Relaxed structures: P-3m1 Co2AlSi2(01-11) on R-3 CaPtF6(01-12)

4 cells of Co2AlSi2(01-11) on 3 of CaPtF6(01-12), with [1-213] along [01-1-1]; the film is strained by +4.7% and −5.0% in the plane and +0.8% along its normal. The learned potential PET-MAD placed the film on the substrate, for up to three pairs of terminations. DFT then relaxed up to 6 Å on each side of the interface, with the rest of the substrate held and the rest of the film rigid, and the same atoms of each slab alone.

The interface (20 Al, 15 Ca, 40 Co, 90 F, 15 Pt and 40 Si atoms), relaxed in r2SCAN+rVV10:
220
Lattice="0 5.7775 0 -15.2027 0 0 0 0 46.08" pbc="T T F"
F -11.739 0.218 6.971
F -6.671 0.218 6.971
F -1.604 0.218 6.971
F -14.137 0.809 8.04
F -9.07 0.809 8.04
F -4.002 0.809 8.04
F -13.318 3.914 7.988
F -8.251 3.914 7.988
F -3.183 3.914 7.988
Pt -12.578 5.602 8.635
Pt -7.51 5.602 8.635
Pt -2.443 5.602 8.635
Ca -15.062 2.684 8.763
Ca -9.995 2.684 8.763
Ca -4.927 2.684 8.763
F -11.02 4.605 9.217
F -5.953 4.605 9.217
F -0.885 4.605 9.217
F -11.855 1.51 9.278
F -6.787 1.51 9.278
F -1.72 1.51 9.278
F -13.42 5.184 10.374
F -8.353 5.184 10.374
F -3.285 5.184 10.374
F -14.318 2.327 10.797
F -9.25 2.327 10.797
F -4.182 2.327 10.797
F -11.681 2.965 11.829
F -6.614 2.965 11.829
F -1.546 2.965 11.829
F -10.844 0.303 11.869
F -5.777 0.303 11.869
F -0.709 0.303 11.869
Pt -10.135 1.999 12.496
Pt -5.067 1.999 12.496
Pt 0 1.999 12.496
Ca -12.669 4.888 12.496
Ca -7.601 4.888 12.496
Ca -2.534 4.888 12.496
F -14.494 3.704 13.114
F -9.427 3.704 13.114
F -4.359 3.704 13.114
F -13.639 1.044 13.155
F -8.571 1.044 13.155
F -3.504 1.044 13.155
F -10.991 1.666 14.213
F -5.923 1.666 14.213
F -0.856 1.666 14.213
F -11.813 4.555 14.563
F -6.746 4.555 14.563
F -1.678 4.555 14.563
F -14.233 5.176 15.621
F -9.165 5.176 15.621
F -4.098 5.176 15.621
F -13.377 2.516 15.661
F -8.31 2.516 15.661
F -3.242 2.516 15.661
Ca -10.135 1.333 16.28
Ca -5.067 1.333 16.28
Ca 0 1.333 16.28
Pt -12.669 4.221 16.28
Pt -7.601 4.221 16.28
Pt -2.534 4.221 16.28
F -11.961 0.149 16.899
F -6.893 0.149 16.899
F -1.825 0.149 16.899
F -11.105 3.267 16.939
F -6.037 3.267 16.939
F -0.97 3.267 16.939
F -13.525 3.888 17.997
F -8.457 3.888 17.997
F -3.389 3.888 17.997
F -14.347 1 18.347
F -9.279 1 18.347
F -4.212 1 18.347
F -11.699 1.621 19.405
F -6.631 1.621 19.405
F -1.564 1.621 19.405
F -10.843 4.739 19.446
F -5.776 4.739 19.446
F -0.708 4.739 19.446
Pt -10.157 0.658 20.032
Pt -5.066 0.657 20.048
Pt -0.012 0.698 20.035
Ca -2.485 3.508 20.045
Ca -12.565 3.539 20.139
Ca -7.581 3.405 20.43
F -9.688 2.482 20.547
F -14.561 2.435 20.594
F -4.328 2.361 20.648
F -3.455 5.486 20.648
F -8.629 5.428 20.706
F -13.702 5.484 20.761
F -10.907 0.151 21.75
F -0.775 0.549 21.807
F -5.631 0.212 21.856
F -7.743 1.771 21.937
F -1.807 3.976 22.18
F -12.985 3.542 22.357
F -7.732 4.211 22.829
Ca -14.792 4.685 22.825
Ca -3.64 5.173 22.947
F -5.138 3.505 22.978
Ca -8.84 0.399 23.133
F -2.742 1.319 23.41
F -10.501 1.934 23.434
F -13.207 0.635 23.527
Pt -6.688 2.983 24.04
Pt -12.208 2.138 24.308
F -0.65 4.358 24.798
F -14.043 2.65 25.015
F -5.701 1.663 25.112
F -11.117 3.677 25.139
F -7.477 5.389 25.121
F -4.09 5.603 25.135
F -0.598 0.852 25.218
F -8.293 2.361 25.175
F -3.733 3.309 25.321
F -10.272 0.295 25.36
Pt -2.173 2.055 25.364
Al -11.742 0.824 26.43
Al -0.394 5.216 26.373
Si -3.537 0.524 26.534
Si -14.272 2.906 26.735
Si -7.236 5.338 26.771
Al -8.066 1.998 26.926
Si -11.009 3.906 26.89
Co -5.642 1.331 27.069
Al -4.01 3.192 27.111
Co -9.54 5.677 27.193
Co -1.19 3.022 27.408
Co -13.115 4.681 27.357
Co -14.124 0.977 27.811
Co -2.533 4.958 27.924
Co -10.267 2.151 28.005
Co -6.468 3.602 27.97
Si -5.048 5.415 28.348
Si -1.247 1.05 28.405
Si -12.514 2.689 28.419
Si -8.798 4.012 28.381
Si -5.797 1.812 29.286
Si -9.567 0.396 29.362
Co -11.957 0.783 29.548
Si -2.033 3.261 29.487
Si -13.386 4.773 29.532
Co -0.468 5.05 29.537
Co -4.318 3.698 29.616
Co -8.135 2.264 29.651
Al -14.284 1.261 30.134
Al -10.459 2.644 30.239
Al -6.658 4.091 30.216
Al -2.871 5.573 30.159
Co -5.183 0.173 30.697
Co -1.374 1.563 30.724
Co -12.778 3.032 30.735
Co -8.993 4.512 30.723
Si -7.523 0.654 31.06
Si -3.771 2.08 31.071
Si -15.138 3.532 31.107
Si -11.309 5.004 31.076
Si -12.14 1.351 32.056
Si -8.34 2.795 32.056
Si -4.539 4.239 32.056
Si -0.738 5.684 32.056
Co -3.089 0.39 32.443
Co -14.491 1.834 32.443
Co -10.69 3.278 32.443
Co -6.889 4.723 32.443
Al -5.413 0.793 32.939
Al -1.613 2.237 32.939
Al -13.015 3.682 32.939
Al -9.214 5.126 32.939
Co -7.738 1.197 33.436
Co -3.938 2.641 33.436
Co -0.137 4.086 33.436
Co -11.539 5.53 33.436
Si -13.891 0.234 33.822
Si -10.091 1.679 33.822
Si -6.29 3.123 33.822
Si -2.489 4.567 33.822
Si -3.295 0.948 34.796
Si -14.697 2.392 34.796
Si -10.896 3.837 34.796
Si -7.096 5.281 34.796
Co -5.645 1.417 35.164
Co -1.844 2.861 35.164
Co -13.246 4.306 35.164
Co -9.445 5.75 35.164
Al -11.775 0.387 35.667
Al -7.974 1.831 35.667
Al -4.173 3.276 35.667
Al -0.373 4.72 35.667
Co -14.095 0.778 36.17
Co -10.294 2.223 36.17
Co -6.494 3.667 36.17
Co -2.693 5.111 36.17
Si -1.24 1.24 36.557
Si -12.642 2.684 36.557
Si -8.842 4.129 36.557
Si -5.041 5.573 36.557
Si -9.651 0.524 37.498
Si -5.851 1.968 37.498
Si -2.05 3.412 37.498
Si -13.452 4.857 37.498
Co -11.995 0.981 37.904
Co -8.194 2.425 37.904
Co -4.394 3.87 37.904
Co -0.593 5.314 37.904
Al -14.275 1.264 38.623
Al -10.474 2.708 38.623
Al -6.673 4.153 38.623
Al -2.873 5.597 38.623
Co -5.242 0.342 38.803
Co -1.441 1.786 38.803
Co -12.843 3.231 38.803
Co -9.042 4.675 38.803
Si -7.541 0.678 39.043
Si -3.74 2.122 39.043
Si -15.143 3.567 39.043
Si -11.342 5.011 39.043

The strained slab of P-3m1 Co2AlSi2(01-11) alone (20 Al, 40 Co and 40 Si atoms), relaxed in r2SCAN+rVV10:
100
Lattice="0 5.7775 0 -15.2027 0 0 0 0 25.6" pbc="T T F"
Si -3.132 0.717 6.751
Si -14.534 2.161 6.751
Si -10.733 3.605 6.751
Si -6.933 5.05 6.751
Al -11.609 0.146 7.013
Co -5.437 1.065 6.966
Al -7.809 1.59 7.013
Co -1.636 2.509 6.966
Al -4.008 3.034 7.013
Co -13.038 3.954 6.966
Al -0.207 4.479 7.013
Co -9.237 5.398 6.966
Co -13.866 0.372 7.802
Co -10.066 1.816 7.802
Co -6.265 3.26 7.802
Co -2.464 4.705 7.802
Si -1.017 0.85 8.239
Si -12.419 2.294 8.239
Si -8.618 3.739 8.239
Si -4.817 5.183 8.239
Si -9.423 0.124 9.209
Si -5.622 1.569 9.209
Si -1.821 3.013 9.209
Si -13.223 4.458 9.209
Co -11.762 0.566 9.522
Co -7.962 2.01 9.522
Co -4.161 3.454 9.522
Co -0.36 4.899 9.522
Al -14.091 0.978 10.052
Al -10.291 2.422 10.052
Al -6.49 3.866 10.052
Al -2.689 5.311 10.052
Co -1.211 1.373 10.561
Co -12.613 2.817 10.561
Co -8.812 4.261 10.561
Co -5.012 5.706 10.561
Si -7.364 0.409 10.933
Si -3.564 1.853 10.933
Si -14.966 3.298 10.933
Si -11.165 4.742 10.933
Si -11.973 1.116 11.913
Si -8.173 2.56 11.913
Si -4.372 4.005 11.913
Si -0.571 5.449 11.913
Co -2.922 0.155 12.3
Co -14.324 1.599 12.3
Co -10.523 3.044 12.3
Co -6.723 4.488 12.3
Al -5.247 0.558 12.796
Al -1.446 2.003 12.796
Al -12.848 3.447 12.796
Al -9.047 4.891 12.796
Co -7.571 0.962 13.293
Co -3.771 2.407 13.293
Co -15.173 3.851 13.293
Co -11.372 5.295 13.293
Si -13.724 0 13.679
Si -9.924 1.444 13.679
Si -6.123 2.888 13.679
Si -2.322 4.333 13.679
Si -3.128 0.713 14.653
Si -14.53 2.158 14.653
Si -10.73 3.602 14.653
Si -6.929 5.046 14.653
Co -5.478 1.182 15.021
Co -1.677 2.626 15.021
Co -13.079 4.071 15.021
Co -9.278 5.515 15.021
Al -11.608 0.152 15.524
Al -7.807 1.597 15.524
Al -4.006 3.041 15.524
Al -0.206 4.485 15.524
Co -13.928 0.543 16.027
Co -10.127 1.988 16.027
Co -6.327 3.432 16.027
Co -2.526 4.877 16.027
Si -1.073 1.005 16.414
Si -12.476 2.45 16.414
Si -8.675 3.894 16.414
Si -4.874 5.338 16.414
Si -9.484 0.289 17.355
Si -5.684 1.733 17.355
Si -1.883 3.178 17.355
Si -13.285 4.622 17.355
Co -11.828 0.746 17.761
Co -8.027 2.191 17.761
Co -4.227 3.635 17.761
Co -0.426 5.079 17.761
Al -14.108 1.029 18.48
Al -10.307 2.474 18.48
Al -6.506 3.918 18.48
Al -2.706 5.363 18.48
Co -5.075 0.107 18.66
Co -1.274 1.552 18.66
Co -12.676 2.996 18.66
Co -8.875 4.44 18.66
Si -7.374 0.443 18.9
Si -3.574 1.888 18.9
Si -14.976 3.332 18.9
Si -11.175 4.777 18.9
